Relaxed point defects in LaLuO3 (Pnma)

Each is one defect in a periodic cell, named by the atoms that it adds and removes. Nearby atoms may have rearranged, and its site needn't be the most stable one. Unless it was free, the lattice is the bulk crystal's, which may come from another functional.

One interstitial O atom (La16Lu16O49, charge -2), loosely relaxed in r2SCAN:
81
Lattice="0 0 11.6354 -6.0079 -8.3732 5.8177 6.0079 -8.3732 5.8177" pbc="T T T"
Lu 2.978 -4.197 2.919
Lu -2.939 -4.114 2.863
La -0.191 -1.988 2.94
O 1.236 -3.575 4.117
O -1.528 -3.244 4.244
O -0.399 -6.218 5.13
Lu -0.027 -8.318 5.836
La -2.929 -6.431 5.82
La 3.276 -6.186 5.924
Lu -0.227 -4.136 5.866
O -2.41 -4.27 6.328
O 0.213 -2.028 6.554
O 1.848 -4.582 6.87
O -4.242 -8.053 6.998
O 1.768 -7.712 6.967
O -1.232 -7.773 7.58
O 4.789 -7.847 7.553
O 3.264 -10.423 7.889
O -2.727 -10.482 8.043
O -0.705 -4.425 8.119
Lu -2.95 -4.248 8.542
Lu 2.975 -8.401 8.679
La 0.331 -6.313 8.672
La -0.308 -10.547 8.822
Lu -2.972 -8.38 8.765
La -0.296 -2.174 8.868
O -3.235 -6.294 9.429
O 2.709 -6.265 9.413
O 1.157 -8.94 9.809
O 1.231 -12.085 9.889
O -4.799 -8.838 9.93
O 1.327 -3.574 10.017
O -1.819 -12.096 10.525
O -1.781 -9.044 10.487
O 4.159 -8.738 10.509
O -1.899 -3.781 10.573
O -0.258 -14.682 10.873
O -0.27 -6.349 10.955
La -3.387 -10.578 11.523
La 2.851 -10.492 11.545
Lu 0.012 -8.447 11.627
Lu 0.009 -4.227 11.637
Lu 0.018 -12.599 11.686
La 3.279 -6.326 11.697
La -2.695 -6.191 11.687
O 0.255 -2.133 12.254
O 0.403 -10.531 12.363
O 1.834 -7.859 12.753
O -4.214 -7.734 12.788
O 1.79 -4.789 12.823
O 1.435 -13.478 13.056
O -1.205 -4.846 13.349
O -1.293 -13.172 13.358
O -1.119 -7.937 13.442
O 4.784 -7.723 13.405
O -2.702 -10.455 13.803
O 3.29 -10.442 13.91
La 0.231 -14.712 14.507
Lu -3.015 -12.526 14.535
Lu -3.011 -8.38 14.488
Lu 3.012 -8.355 14.545
La 0.275 -6.318 14.487
La -0.281 -10.43 14.631
O -3.281 -6.249 15.147
O 2.667 -6.272 15.27
O 1.22 -11.966 15.668
O -4.778 -8.89 15.701
O 1.137 -8.829 15.664
O -1.762 -11.921 16.246
O 4.187 -8.972 16.278
O -1.864 -8.834 16.329
O -0.32 -14.589 16.834
La 2.677 -10.539 17.263
Lu -0.016 -12.5 17.427
La -3.329 -10.417 17.36
Lu 5.945 -8.391 17.415
Lu -0.004 -16.708 17.496
O 0.264 -10.404 18.161
O 1.846 -12.991 18.541
O -1.139 -12.974 19.269
La 0.336 -14.576 20.24

One interstitial O atom (La16Lu16O49, charge -1, atomic moments summing to 0.9 μB), loosely relaxed in r2SCAN:
81
Lattice="0 0 11.6354 -6.0079 -8.3732 5.8177 6.0079 -8.3732 5.8177" pbc="T T T"
La -0.232 -2.005 2.945
O 1.229 -3.569 4.08
O -1.59 -3.302 4.309
O -0.38 -6.222 5.117
Lu -0.019 -8.326 5.835
La -2.882 -6.455 5.829
Lu -0.11 -4.14 5.806
La 3.29 -6.188 5.916
O -2.191 -4.273 6.523
O 0.242 -2.032 6.539
O 1.852 -4.591 6.868
O -4.214 -8.035 6.967
O 1.769 -7.717 6.977
O 4.809 -7.863 7.571
O -1.236 -7.742 7.571
O 3.274 -10.427 7.905
O -2.708 -10.477 8.025
O -0.789 -4.429 8.06
Lu -3.015 -4.235 8.638
Lu 2.987 -8.4 8.683
La 0.352 -6.353 8.69
La -0.301 -10.563 8.823
Lu -2.981 -8.386 8.759
La -0.309 -2.104 8.845
O -3.278 -6.3 9.438
O 2.704 -6.265 9.408
O 1.143 -8.909 9.79
O 1.261 -12.067 9.923
O -4.821 -8.845 9.901
O 1.237 -3.613 9.927
O -1.828 -12.086 10.513
O -1.779 -9.034 10.476
O 4.135 -8.756 10.535
O -1.918 -3.79 10.58
O -0.288 -14.684 10.883
O -0.274 -6.344 10.947
La -3.354 -10.558 11.518
La 2.846 -10.458 11.58
Lu 0.014 -8.441 11.625
Lu 0.001 -4.216 11.63
Lu 0.004 -12.593 11.675
La 3.281 -6.344 11.691
La -2.698 -6.191 11.696
O 0.27 -2.132 12.269
O 0.394 -10.523 12.358
O 1.849 -7.889 12.742
O -4.214 -7.732 12.783
O 1.796 -4.786 12.792
O 1.505 -13.427 12.983
O -1.281 -13.17 13.366
O -1.123 -7.938 13.441
O 4.8 -7.763 13.419
O -1.203 -4.833 13.358
O -2.694 -10.449 13.804
O 3.274 -10.441 13.925
La 0.243 -14.7 14.481
Lu -3.018 -12.521 14.533
Lu -3.017 -8.373 14.488
La 0.274 -6.323 14.47
Lu 2.983 -4.198 14.533
Lu -2.959 -4.123 14.494
La -0.289 -10.416 14.622
Lu 3.006 -8.347 14.559
O -3.291 -6.252 15.172
O 2.663 -6.265 15.264
O 1.191 -11.966 15.672
O -4.794 -8.89 15.686
O 1.131 -8.828 15.665
O -1.791 -11.919 16.26
O 4.186 -8.973 16.29
O -1.882 -8.809 16.345
O -0.33 -14.598 16.804
La 2.67 -10.531 17.284
Lu -0.035 -12.513 17.431
La -3.335 -10.415 17.362
Lu 5.954 -8.391 17.418
Lu 0.002 -16.707 17.485
O 0.266 -10.409 18.16
O 1.836 -12.994 18.538
O -1.134 -12.99 19.275
La 0.318 -14.593 20.25

One interstitial La atom (La17Lu16O48, charge +3), loosely relaxed in r2SCAN:
81
Lattice="0 0 11.6354 -6.0079 -8.3732 5.8177 6.0079 -8.3732 5.8177" pbc="T T T"
La -0.245 -2.132 2.902
O 1.145 -3.742 3.928
O -1.783 -3.679 4.742
O -0.267 -6.35 5.08
Lu 0.301 -4.451 5.724
Lu -5.946 -8.321 5.918
La 3.313 -6.465 5.894
La -2.697 -6.165 5.916
La -1.418 -2.18 6.456
O 0.73 -2.124 6.6
O 1.845 -7.959 6.981
O -4.198 -7.665 6.978
O 1.887 -4.929 7.004
O -1.134 -4.523 7.5
O -1.189 -7.81 7.578
O 4.824 -7.83 7.626
O -2.745 -10.487 7.994
O 3.336 -10.465 8.09
La 0.299 -6.304 8.62
La -0.432 -10.444 8.737
Lu -3.037 -8.341 8.699
Lu 3.009 -12.546 8.766
Lu 3.042 -8.388 8.769
Lu 3.031 -4.24 8.759
La -0.179 -2.039 9.249
O -3.287 -6.255 9.418
O 2.663 -6.318 9.495
O 1.1 -11.981 9.849
O -4.883 -8.868 9.751
O 1.087 -8.884 9.842
O 1.271 -3.629 9.944
O -1.835 -12.079 10.429
O -1.85 -8.878 10.432
O -1.79 -3.595 10.504
O 4.175 -8.954 10.612
O -0.338 -14.706 10.891
O -0.35 -6.219 10.864
La 1.965 -10.431 11.351
Lu -0.12 -12.699 11.6
Lu -5.752 -8.199 11.56
Lu -0.155 -8.222 11.604
La -3.011 -10.485 11.656
La 3.299 -6.397 11.738
La -2.716 -6.133 11.735
Lu 0.047 -4.222 11.676
O -0.108 -10.453 12.224
O 0.34 -2.086 12.246
O 1.794 -12.949 12.711
O 1.736 -7.968 12.751
O -4.153 -7.679 12.829
O 1.793 -4.878 12.782
O -1.269 -7.697 13.345
O -1.204 -13.126 13.398
O 4.895 -8.159 13.381
O -1.182 -4.676 13.424
O 3.017 -10.484 13.866
O -2.648 -10.469 13.957
La 0.307 -6.291 14.407
La 0.321 -14.592 14.462
Lu 2.999 -4.249 14.512
Lu 2.99 -12.557 14.583
Lu 2.966 -8.411 14.573
Lu -2.955 -8.335 14.569
La -0.274 -10.523 14.679
O 2.683 -6.337 15.241
O -3.34 -6.242 15.307
O 1.16 -12.128 15.688
O 1.228 -8.989 15.746
O -4.739 -8.857 15.774
O -1.779 -12.046 16.308
O -1.741 -8.952 16.261
O 4.225 -8.92 16.347
O -0.292 -14.653 16.747
La -3.201 -10.475 17.323
La 2.682 -10.458 17.442
Lu -0.015 -12.58 17.486
Lu -0.003 -8.408 17.453
O 0.231 -10.495 18.152
O 1.834 -13.017 18.618
O -1.219 -13.254 19.196
La 0.3 -14.722 20.267

One interstitial La atom (La17Lu16O48, charge +2, atomic moments summing to 0.7 μB), loosely relaxed in r2SCAN:
81
Lattice="0 0 11.6354 -6.0079 -8.3732 5.8177 6.0079 -8.3732 5.8177" pbc="T T T"
La -0.252 -2.135 2.914
O 1.114 -3.852 3.819
O -1.624 -3.677 4.61
O -0.25 -6.325 5.119
Lu 0.306 -4.361 5.711
Lu 0.006 -8.387 5.847
Lu -5.953 -8.336 5.886
La 3.299 -6.453 5.928
La -2.667 -6.152 5.94
La -1.507 -2.128 6.367
O 0.716 -2.127 6.441
O -4.184 -7.682 6.944
O 1.808 -7.905 7.029
O 1.879 -4.896 7.024
O -1.165 -4.536 7.477
O 4.788 -7.826 7.571
O -1.196 -7.748 7.57
O -2.707 -10.485 7.97
O 3.332 -10.473 8.019
La 0.318 -6.265 8.597
Lu -3.013 -8.342 8.687
Lu 2.997 -12.511 8.797
La -0.375 -10.448 8.772
Lu 3.022 -8.436 8.79
Lu 3.036 -4.267 8.784
Lu -3.016 -4.205 8.761
La -0.203 -2.074 9.178
O -3.309 -6.268 9.433
O 2.684 -6.336 9.518
O -4.866 -8.837 9.68
O 1.105 -11.977 9.885
O 1.104 -8.913 9.885
O 1.235 -3.661 9.903
O -1.845 -12.054 10.428
O -1.833 -8.881 10.424
O 4.361 -8.939 10.447
O -1.772 -3.623 10.496
O -0.354 -6.22 10.849
O -0.354 -14.714 10.864
Lu -5.712 -8.24 11.52
Lu -0.139 -12.727 11.587
La 1.832 -10.442 11.634
Lu -0.149 -8.196 11.604
La -2.935 -10.458 11.732
Lu 0.055 -4.23 11.675
La 3.336 -6.431 11.757
La -2.714 -6.129 11.753
O 0.359 -2.095 12.225
O -0.292 -10.461 12.317
O 1.835 -4.875 12.736
O 1.726 -12.974 12.77
O 1.714 -7.966 12.788
O -4.13 -7.715 12.831
O 4.868 -8.105 13.323
O -1.25 -13.188 13.373
O -1.274 -7.695 13.359
O -1.216 -4.702 13.379
O -2.691 -10.469 14.04
O 3.057 -10.486 13.995
La 0.305 -14.645 14.451
La 0.301 -6.246 14.452
Lu 3.018 -4.244 14.496
Lu 2.978 -8.388 14.581
Lu -2.955 -8.305 14.601
La -0.314 -10.501 14.77
O 2.704 -6.324 15.249
O -3.331 -6.23 15.335
O 1.191 -12.077 15.735
O -4.784 -8.857 15.718
O 1.22 -8.952 15.759
O -1.76 -12.033 16.313
O -1.752 -8.934 16.302
O 4.239 -8.943 16.325
O -0.257 -14.654 16.748
La -3.223 -10.48 17.327
La 2.692 -10.48 17.385
Lu 0.001 -12.587 17.5
O 0.249 -10.488 18.163
O 1.814 -13.053 18.656
O -1.209 -13.277 19.191
La 0.31 -14.743 20.246

O in place of one La atom (La15Lu16O49, charge -5), relaxed in r2SCAN:
80
Lattice="0 0 11.6354 -6.0079 -8.3732 5.8177 6.0079 -8.3732 5.8177" pbc="T T T"
La -0.179 -1.94 2.968
O 1.154 -3.762 4.024
O -1.886 -3.708 4.746
O -0.284 -6.242 5.113
Lu -0.012 -4.101 5.838
Lu -0.03 -8.345 5.905
La -2.657 -6.163 5.896
La 3.182 -6.227 5.928
O -3.759 -8.056 6.391
O 0.273 -2.079 6.586
O 4.052 -8.103 6.872
O 1.688 -4.704 7.051
O 1.515 -7.61 7.208
O -1.29 -7.785 7.595
O -1.227 -4.65 7.609
O -2.863 -10.414 7.993
O 3.343 -10.471 8.11
O -5.57 -8.324 8.139
Lu -3.39 -8.275 8.613
La 0.173 -6.232 8.641
Lu -3.022 -12.504 8.696
Lu 3.018 -12.529 8.72
Lu 2.978 -8.328 8.733
La -0.414 -10.414 8.846
La -0.311 -2.11 8.865
O -3.165 -6.248 9.436
O 2.703 -6.274 9.5
O 1.134 -12.022 9.8
O 1.225 -8.987 9.913
O 1.178 -3.701 9.879
O -4.525 -9.2 10.274
O -1.773 -11.932 10.397
O -1.762 -8.896 10.454
O 4.211 -8.846 10.51
O -1.846 -3.684 10.52
O -0.294 -14.654 10.856
O -0.304 -6.301 10.987
La 2.66 -10.51 11.545
La -3.168 -10.451 11.611
Lu 0.014 -8.376 11.632
Lu -5.956 -8.347 11.627
Lu 0.009 -4.205 11.649
Lu -0.011 -12.627 11.65
La -2.7 -6.278 11.672
La 3.392 -6.28 11.711
Lu 0.038 -16.66 11.791
O 0.244 -2.134 12.238
O 0.231 -10.471 12.356
O 1.945 -12.853 12.596
O -4.145 -7.791 12.818
O 1.848 -7.85 12.76
O 1.825 -4.757 12.764
O -1.496 -13.076 13.105
O 4.869 -7.852 13.447
O -1.188 -4.796 13.407
O -1.117 -7.894 13.461
O 3.242 -10.454 13.8
O -2.693 -10.445 13.939
Lu 3.054 -8.371 14.517
La 0.349 -6.265 14.484
Lu -2.979 -12.583 14.563
Lu 2.872 -12.564 14.558
Lu -3.014 -8.334 14.58
La -0.278 -10.347 14.679
O -3.308 -6.255 15.244
O 2.753 -6.251 15.163
O -4.784 -8.989 15.67
O 1.266 -11.754 15.773
O 1.287 -8.765 15.794
O 4.361 -9.081 16.088
O -1.659 -8.974 16.199
O -1.757 -11.998 16.298
O -0.3 -14.6 17.176
La -3.337 -10.361 17.299
Lu 0.067 -12.493 17.434
La 2.889 -10.314 17.412
O 0.361 -10.391 18.235
O 1.874 -13.084 18.579
O -1.131 -12.896 19.286
La 0.297 -14.584 20.192

La in place of one O atom (La17Lu16O47, charge -1), loosely relaxed in r2SCAN:
80
Lattice="0 0 11.6354 -6.0079 -8.3732 5.8177 6.0079 -8.3732 5.8177" pbc="T T T"
Lu 2.994 -4.194 2.931
La -0.308 -2.26 2.918
O 1.16 -3.699 4.077
O -1.788 -3.59 4.66
O -0.344 -6.281 5.148
Lu -0.042 -8.37 5.858
La 3.365 -6.277 5.878
Lu -0.046 -4.191 5.861
La -2.738 -6.283 6.027
O 0.296 -2.132 6.582
O -4.05 -8.162 6.651
O 1.919 -7.872 6.887
O 1.922 -4.681 6.882
O 4.916 -7.933 7.587
O -1.189 -7.83 7.658
O -1.195 -4.742 7.657
O -2.727 -10.519 8
O 3.344 -10.523 7.974
Lu -3.283 -8.52 8.62
La 0.847 -6.279 8.553
Lu 3.091 -8.497 8.678
Lu 2.966 -12.564 8.801
La -0.356 -10.344 8.848
La -0.362 -2.194 8.85
O 3.182 -6.277 9.218
La -1.708 -6.283 9.595
O 1.141 -11.914 9.811
O 1.258 -8.885 9.825
O 1.252 -3.664 9.823
O -4.922 -9.024 9.888
O -1.889 -8.83 10.426
O -1.896 -3.736 10.433
O -1.842 -11.969 10.511
O 4.165 -8.901 10.498
O 0.769 -6.279 10.892
O -0.297 -14.651 10.965
La -3.331 -10.435 11.534
La 2.623 -10.433 11.531
Lu 0.002 -12.499 11.588
Lu -0.021 -8.219 11.57
Lu -0.016 -4.337 11.567
Lu -0.002 -0.058 11.595
Lu 5.912 -8.448 11.688
La 3.088 -6.283 11.67
La -3.056 -6.276 11.968
O 0.236 -2.18 12.247
O 0.245 -10.373 12.252
O 1.957 -12.775 12.471
O -4.307 -7.919 12.876
O 1.781 -7.892 12.855
O 1.778 -4.675 12.856
O -1.092 -12.978 13.404
O -1.192 -7.83 13.441
O -1.184 -4.71 13.445
O 4.791 -7.868 13.456
O -2.661 -10.407 13.792
O 3.267 -10.422 13.827
Lu 2.729 -12.421 14.438
Lu -2.923 -12.43 14.498
La 0.269 -6.27 14.497
La -0.301 -10.314 14.552
Lu -3.036 -8.365 14.616
Lu 2.99 -8.365 14.571
La -0.056 -14.639 14.663
O -3.396 -6.277 15.254
O 2.724 -6.281 15.288
O -4.87 -9.001 15.625
O 1.072 -11.939 15.698
O 1.172 -8.886 15.723
O -1.85 -12.033 16.321
O -1.783 -8.97 16.29
O 4.169 -8.967 16.325
O -0.277 -14.655 16.933
La -3.384 -10.49 17.349
La 2.679 -10.502 17.352
Lu -0.102 -12.486 17.512
O 0.297 -10.43 18.216
O 1.7 -13.009 18.694
O -1.23 -13.1 19.264
La 0.19 -14.663 20.276

One O vacancy (La40Lu40O119, charge +2), relaxed in r2SCAN:
199
Lattice="6.0079 8.3732 -11.6354 6.0079 -8.3732 -11.6354 -12.0158 8.3732 -5.8177" pbc="T T T"
La -0.326 6.297 -26.077
O 1.185 4.78 -25.055
O 1.194 7.974 -25.091
O 4.184 4.753 -24.417
O -1.818 7.831 -24.421
Lu 0.004 4.19 -23.284
Lu 5.991 4.18 -23.26
La 2.724 6.284 -23.326
Lu 0.005 8.391 -23.282
La 9.289 2.093 -23.194
La -2.709 10.467 -23.205
O 0.323 6.295 -22.59
O 7.813 0.536 -22.14
O 1.828 3.666 -22.145
O 7.814 3.651 -22.14
O 4.815 0.536 -21.483
O 10.79 0.557 -21.521
O 4.815 3.65 -21.483
O -1.171 3.663 -21.497
O -1.182 8.928 -21.516
O -2.697 6.287 -21.062
O 3.308 6.279 -21.054
Lu 8.979 -0.005 -20.364
La 0.284 2.094 -20.446
La 6.284 2.092 -20.44
Lu -3.002 4.183 -20.371
Lu -3.003 8.395 -20.397
La 0.275 10.468 -20.428
Lu -3.003 12.539 -20.396
Lu 2.988 0.004 -20.345
Lu 2.988 4.183 -20.344
La -0.296 6.279 -20.295
Lu 2.982 8.354 -20.323
O -3.313 2.094 -19.667
O 2.678 2.093 -19.653
O 8.704 2.093 -19.666
O -3.324 10.467 -19.669
O 7.169 -0.539 -19.23
O -4.814 4.746 -19.209
O 1.154 4.721 -19.223
O 7.17 4.726 -19.23
O -4.824 7.831 -19.229
O 1.163 7.827 -19.229
O -4.824 13.101 -19.228
O 4.165 -0.535 -18.57
O -1.848 4.734 -18.575
O 4.165 4.72 -18.569
O 4.177 7.825 -18.578
O -1.822 7.872 -18.609
O -0.324 2.094 -18.159
O 5.679 2.093 -18.158
O -0.301 10.467 -18.146
La -3.326 6.35 -17.65
La 2.696 -2.084 -17.521
La 8.716 -2.092 -17.535
Lu -0.028 4.191 -17.45
La 2.698 6.271 -17.521
Lu -0.029 -0.004 -17.449
Lu 5.995 0.004 -17.448
La -2.719 2.093 -17.371
La 3.281 2.094 -17.369
Lu 5.995 4.182 -17.448
Lu -0.002 8.376 -17.448
La -2.713 10.467 -17.388
O 0.302 -2.091 -16.733
O 6.317 -2.091 -16.746
O -5.689 6.271 -16.717
O 0.303 6.279 -16.735
O 6.317 6.278 -16.745
O -5.691 14.661 -16.718
O 7.839 -4.719 -16.333
O 1.792 0.55 -16.301
O 7.831 0.543 -16.342
O 1.793 3.638 -16.302
O 7.832 3.645 -16.343
O -4.186 8.923 -16.33
O 1.831 8.905 -16.322
O -4.186 12.01 -16.33
O -4.238 0.641 -16.212
O -4.24 3.541 -16.206
O 4.823 0.537 -15.665
O -1.265 0.602 -15.683
O -1.263 3.591 -15.682
O 4.824 3.65 -15.664
O -1.171 8.91 -15.661
O -1.169 12.024 -15.66
O -2.684 -2.147 -15.33
O -2.685 6.333 -15.329
O 3.298 -2.093 -15.236
O 3.299 6.279 -15.237
Lu -3.004 -0.226 -14.652
La -5.822 2.091 -14.693
La 0.314 2.095 -14.663
Lu -3.005 4.412 -14.651
La 6.289 2.093 -14.618
La -5.735 10.466 -14.644
La 0.303 10.466 -14.625
Lu 3.022 -4.196 -14.543
La -0.243 -2.152 -14.451
La 5.701 -2.092 -14.467
Lu 3.002 0.003 -14.535
Lu 3.003 4.184 -14.535
La -0.243 6.338 -14.454
La 5.703 6.279 -14.466
Lu -3.012 8.399 -14.541
Lu 3.021 8.383 -14.544
Lu -3.012 12.534 -14.541
La -6.332 6.265 -14.44
O 2.682 2.093 -13.823
O -3.339 10.467 -13.82
O 2.702 10.467 -13.845
O -4.812 4.595 -13.451
O 1.191 -3.67 -13.398
O 1.166 -0.549 -13.421
O 1.164 4.733 -13.422
O -4.823 7.783 -13.419
O 1.192 7.854 -13.399
O 4.191 -3.648 -12.759
O -1.87 -0.501 -12.81
O 4.171 -0.547 -12.755
O -7.827 4.728 -12.785
O -1.873 4.677 -12.805
O 4.171 4.731 -12.755
O -7.836 7.823 -12.778
O -1.823 7.802 -12.784
O 4.191 7.833 -12.761
O -7.836 13.108 -12.778
O -6.291 2.094 -12.375
O -0.395 2.093 -12.399
O -6.313 10.467 -12.352
O 5.712 -6.28 -12.338
O 5.69 2.093 -12.333
O -0.329 10.466 -12.342
La 2.699 -2.106 -11.719
Lu -0.015 0 -11.663
Lu -0.014 4.186 -11.662
La -3.285 6.272 -11.693
La 2.7 6.291 -11.72
Lu 6.009 -4.183 -11.638
Lu 5.993 -0.004 -11.626
Lu -6.004 4.169 -11.646
Lu 5.994 4.189 -11.626
Lu -6.004 8.371 -11.647
Lu -0.018 8.378 -11.626
Lu 6.009 8.369 -11.64
La -8.715 10.467 -11.559
La 3.294 2.093 -11.543
La -2.718 10.467 -11.526
La -2.641 2.096 -11.321
O -5.686 6.266 -10.953
O 0.267 -2.083 -10.942
O 0.268 6.269 -10.943
O -4.185 0.545 -10.488
O 1.79 0.55 -10.507
O -4.185 3.645 -10.487
O 1.79 3.637 -10.507
O -4.182 8.898 -10.508
O 4.782 -4.746 -9.885
O 4.814 0.536 -9.858
O -1.242 0.598 -9.902
O -7.19 3.634 -9.88
O -1.243 3.589 -9.902
O 4.814 3.649 -9.858
O -7.18 8.9 -9.861
O 3.305 -2.095 -9.437
O -8.705 6.273 -9.426
O -2.7 6.281 -9.419
O 3.305 6.281 -9.438
La 0.303 2.093 -8.796
Lu 2.973 -4.183 -8.728
Lu 2.987 -0.004 -8.73
Lu -3.026 4.207 -8.686
Lu 2.988 4.19 -8.73
La -6.305 6.282 -8.659
Lu -9.01 8.377 -8.735
La -0.302 -2.107 -8.638
La -0.303 6.294 -8.639
O -3.315 2.094 -8.033
O 2.687 2.093 -8.027
O 1.155 -0.532 -7.615
O -4.845 4.734 -7.593
O 1.155 4.718 -7.615
O -10.822 7.814 -7.574
O -4.854 7.84 -7.586
O -7.831 4.687 -6.972
O -1.831 4.734 -6.941
O -7.856 7.826 -6.939
O -0.317 2.093 -6.524
La -9.334 6.211 -6.014
La 2.708 -2.097 -5.899
Lu -0.002 -0.002 -5.819
Lu -6.01 4.185 -5.813
Lu -0.001 4.189 -5.82
La -2.709 2.094 -5.729
O 1.83 0.534 -4.697
O -4.176 3.657 -4.686
O -1.168 0.537 -4.034
O -1.167 3.651 -4.034
La 0.298 2.093 -2.995

One La vacancy (La39Lu40O120, charge -3), relaxed in r2SCAN:
199
Lattice="6.0079 8.3732 -11.6354 6.0079 -8.3732 -11.6354 -12.0158 8.3732 -5.8177" pbc="T T T"
La -0.316 6.267 -26.097
O 1.136 4.66 -25.093
O 1.248 7.664 -24.979
O 4.169 4.726 -24.413
O -1.819 7.839 -24.41
La 2.7 6.302 -23.383
Lu -0.006 4.187 -23.275
Lu 5.998 4.187 -23.283
Lu 0.012 8.385 -23.308
La -2.726 10.467 -23.224
La 9.338 2.095 -23.088
O 0.312 6.254 -22.563
O 7.724 0.585 -22.071
O 1.802 3.626 -22.137
O 7.725 3.606 -22.072
O 10.584 0.423 -21.744
O 4.785 0.549 -21.524
O -1.199 3.623 -21.517
O 4.786 3.637 -21.525
O -1.091 8.719 -21.364
O -2.732 6.269 -21.09
O 3.323 6.278 -21.073
La 0.276 10.467 -20.554
La 0.282 2.094 -20.456
La 6.285 2.092 -20.478
Lu 9.017 0.023 -20.365
Lu -3.017 4.19 -20.375
Lu 2.987 4.192 -20.372
Lu 3 8.368 -20.377
La -0.317 6.316 -20.301
Lu -3.009 8.351 -20.349
Lu -3.009 12.583 -20.348
O -3.306 2.094 -19.668
O 2.68 2.093 -19.653
O -3.29 10.467 -19.688
O 8.643 2.093 -19.64
O -4.851 4.715 -19.281
O 7.179 -0.569 -19.209
O 1.179 4.738 -19.238
O 7.179 4.756 -19.208
O -4.853 7.845 -19.237
O 1.203 7.808 -19.213
O -4.852 13.09 -19.237
O 4.176 -0.53 -18.591
O -1.787 4.749 -18.645
O 4.177 4.715 -18.591
O 4.175 7.831 -18.592
O -1.855 7.829 -18.549
O -0.32 2.094 -18.158
O -0.315 10.467 -18.211
O 5.695 2.093 -18.144
La 2.689 -2.094 -17.554
La 8.693 -2.085 -17.556
La 2.689 6.279 -17.554
Lu -0.002 -0.009 -17.462
Lu -0.002 4.197 -17.462
La -3.309 6.21 -17.508
Lu -6.006 8.373 -17.452
Lu -0.011 8.381 -17.47
Lu -6.006 12.56 -17.452
Lu 5.998 -0.002 -17.449
Lu -5.984 0.054 -17.415
La -2.702 2.093 -17.384
La 3.298 2.094 -17.371
Lu -5.983 4.133 -17.415
Lu 5.998 4.189 -17.449
La -2.698 10.467 -17.383
O 6.3 -2.103 -16.756
O 6.3 6.289 -16.756
O 0.298 -2.099 -16.748
O -5.725 6.286 -16.741
O 0.298 6.287 -16.748
O -5.726 14.648 -16.741
O -3.987 0.319 -16.534
O -3.985 3.87 -16.537
O 7.824 -4.731 -16.342
O 1.835 0.528 -16.347
O 7.841 0.522 -16.324
O 1.835 3.661 -16.347
O 7.842 3.666 -16.324
O -4.19 8.934 -16.328
O 1.815 8.924 -16.33
O -4.189 12 -16.328
O -1.155 0.492 -15.662
O 4.826 0.548 -15.665
O 4.827 3.639 -15.665
O -1.154 3.694 -15.662
O -1.183 8.934 -15.687
O -1.183 12 -15.688
O 3.296 -2.09 -15.277
O 3.296 6.278 -15.277
O -2.693 -2.1 -15.233
O -2.694 6.287 -15.233
Lu 2.985 -0.004 -14.55
Lu -3.1 0.057 -14.553
La 0.217 2.093 -14.606
La 6.311 2.093 -14.636
Lu -3.099 4.129 -14.554
Lu 2.985 4.191 -14.55
Lu -3.007 8.375 -14.558
La -5.697 10.467 -14.624
La 0.308 10.467 -14.635
Lu -3.007 12.558 -14.559
Lu 3 -4.195 -14.547
La -0.333 -2.059 -14.463
La -0.333 6.245 -14.463
La -6.324 6.292 -14.461
Lu 3 8.382 -14.547
La 5.695 -2.111 -14.442
La 5.695 6.298 -14.442
O 2.667 2.094 -13.852
O -3.053 2.093 -13.834
O -3.308 10.467 -13.839
O 2.701 10.467 -13.828
O -4.872 7.899 -13.458
O 1.188 -3.648 -13.407
O 1.175 -0.543 -13.418
O 1.176 4.731 -13.417
O 1.187 7.835 -13.408
O -4.76 4.894 -13.344
O 4.256 -3.572 -12.869
O 4.257 7.758 -12.87
O -1.804 -0.54 -12.799
O -7.826 4.719 -12.774
O -1.803 4.726 -12.8
O -7.85 7.832 -12.76
O -1.839 7.832 -12.778
O -7.85 13.1 -12.761
O 4.154 -0.52 -12.745
O 4.155 4.707 -12.745
O 5.731 -6.279 -12.383
O 5.693 2.093 -12.355
O -6.331 10.466 -12.353
O -0.331 10.467 -12.368
O -0.253 2.093 -12.293
O -6.416 2.093 -11.852
La 2.767 -2.137 -11.697
Lu -5.996 4.174 -11.672
La -3.308 6.256 -11.749
La 2.767 6.324 -11.697
Lu 0.015 -0.022 -11.636
La -2.668 2.093 -11.572
La 3.291 2.094 -11.576
Lu 0.015 4.209 -11.636
Lu -6.014 8.373 -11.64
Lu -0.01 8.373 -11.648
La -2.711 10.467 -11.552
La -8.71 10.467 -11.542
O 0.329 -2.103 -10.929
O -5.696 6.305 -10.928
O 0.329 6.29 -10.928
O -4.135 0.503 -10.546
O 1.831 0.551 -10.505
O 1.831 3.636 -10.505
O -4.135 3.683 -10.547
O -4.206 8.935 -10.502
O 4.578 -4.608 -10.107
O 4.827 0.536 -9.853
O 4.826 3.651 -9.854
O -7.207 8.936 -9.881
O -1.158 0.519 -9.849
O -1.159 3.668 -9.85
O -7.099 3.841 -9.729
O -8.74 6.291 -9.454
O 3.263 -2.073 -9.395
O -2.686 6.282 -9.439
O 3.263 6.259 -9.395
La 0.301 2.093 -8.831
Lu 3.009 -4.209 -8.728
Lu 2.997 0.012 -8.725
Lu -3.008 4.192 -8.742
Lu 2.997 4.175 -8.725
La -6.325 6.245 -8.666
Lu -9.026 8.37 -8.739
Lu -3.022 8.367 -8.737
La -0.293 -2.095 -8.648
La -0.293 6.281 -8.648
O -3.329 2.093 -8.052
O 2.681 2.093 -8.007
O 1.162 -0.527 -7.608
O 1.162 4.714 -7.608
O -4.804 4.753 -7.577
O -10.86 7.847 -7.645
O -4.83 7.823 -7.603
O -1.833 4.728 -6.956
O -7.797 7.813 -7.008
O -7.862 4.732 -6.914
O -0.328 2.093 -6.555
La 2.685 -2.103 -5.919
La -9.318 6.35 -5.872
Lu -0.013 0.003 -5.828
La -2.72 2.093 -5.75
Lu -6.019 4.18 -5.835
Lu -0.013 4.183 -5.828
O 1.816 0.546 -4.707
O -4.193 3.637 -4.696
O -1.203 0.563 -4.074
O -1.204 3.624 -4.075
La 0.288 2.093 -3.006
